Relaxed structures: Fm-3m NaF(100) on Fm-3m BaS(100)

2 cells of NaF(100) on 1 of BaS(100), with [010] along [011]; the film is strained by −0.6% and −0.6% in the plane and +0.5% along its normal. The learned potential PET-MAD placed the film on the substrate, for up to three pairs of terminations. DFT then relaxed up to 6 Å on each side of the interface, with the rest of the substrate held and the rest of the film rigid, and the same atoms of each slab alone.

The interface (6 Ba, 16 F, 16 Na and 6 S atoms), relaxed in r2SCAN+rVV10:
44
Lattice="4.517 0 0 0 4.517 0 0 0 50.4" pbc="T T F"
S 0.002 0.002 7.6
Ba 2.262 2.259 7.594
Ba 0.004 0.004 10.734
S 2.26 2.264 10.725
S 0 0 13.942
Ba 2.259 2.259 13.942
Ba 0 0 17.136
S 2.259 2.259 17.136
S 0.004 0.001 20.34
Ba 2.263 2.259 20.343
Ba 0.008 0.001 23.503
S 2.264 2.26 23.542
F 0.026 4.513 26.342
Na 0.029 2.255 26.639
Na 2.284 4.511 26.636
F 2.288 2.253 26.892
F 0.03 2.257 28.999
Na 0.03 4.516 28.984
F 2.289 4.514 28.998
Na 2.289 2.256 29.058
F 0.032 0.001 31.302
Na 2.291 0 31.312
Na 0.032 2.259 31.312
F 2.291 2.259 31.33
Na 0.034 0.002 33.612
F 2.292 0.002 33.612
F 0.034 2.26 33.612
Na 2.292 2.26 33.612
F 0.034 0.002 35.895
Na 2.292 0.002 35.895
Na 0.034 2.26 35.895
F 2.292 2.26 35.895
Na 0.034 0.002 38.179
F 2.292 0.002 38.179
F 0.034 2.26 38.179
Na 2.292 2.26 38.179
F 0.04 0.005 40.471
Na 2.298 0.005 40.478
Na 0.04 2.264 40.478
F 2.299 2.264 40.471
Na 0.034 0 42.757
F 2.293 0.001 42.793
F 0.035 2.26 42.793
Na 2.292 2.259 42.757

The strained slab of Fm-3m NaF(100) alone (16 F and 16 Na atoms), relaxed in r2SCAN+rVV10:
32
Lattice="4.517 0 0 0 4.517 0 0 0 30.24" pbc="T T F"
F 0.037 0.002 7.091
Na 2.295 0.002 7.106
Na 0.036 2.26 7.107
F 2.295 2.26 7.089
Na 0.036 0.002 9.394
F 2.295 0.002 9.396
F 0.036 2.261 9.396
Na 2.295 2.26 9.39
F 0.038 0.003 11.691
Na 2.297 0.003 11.691
Na 0.038 2.261 11.691
F 2.296 2.261 11.691
Na 0.038 0.004 13.986
F 2.297 0.004 13.986
F 0.038 2.262 13.986
Na 2.297 2.262 13.986
F 0.038 0.004 16.269
Na 2.297 0.004 16.269
Na 0.038 2.262 16.269
F 2.297 2.262 16.269
Na 0.038 0.004 18.553
F 2.297 0.004 18.553
F 0.038 2.262 18.553
Na 2.297 2.262 18.553
F 0.045 0.008 20.845
F 2.303 2.266 20.845
Na 2.302 0.007 20.852
Na 0.044 2.266 20.852
Na 0.038 0.003 23.131
Na 2.297 2.261 23.131
F 2.297 0.003 23.167
F 0.039 2.262 23.167
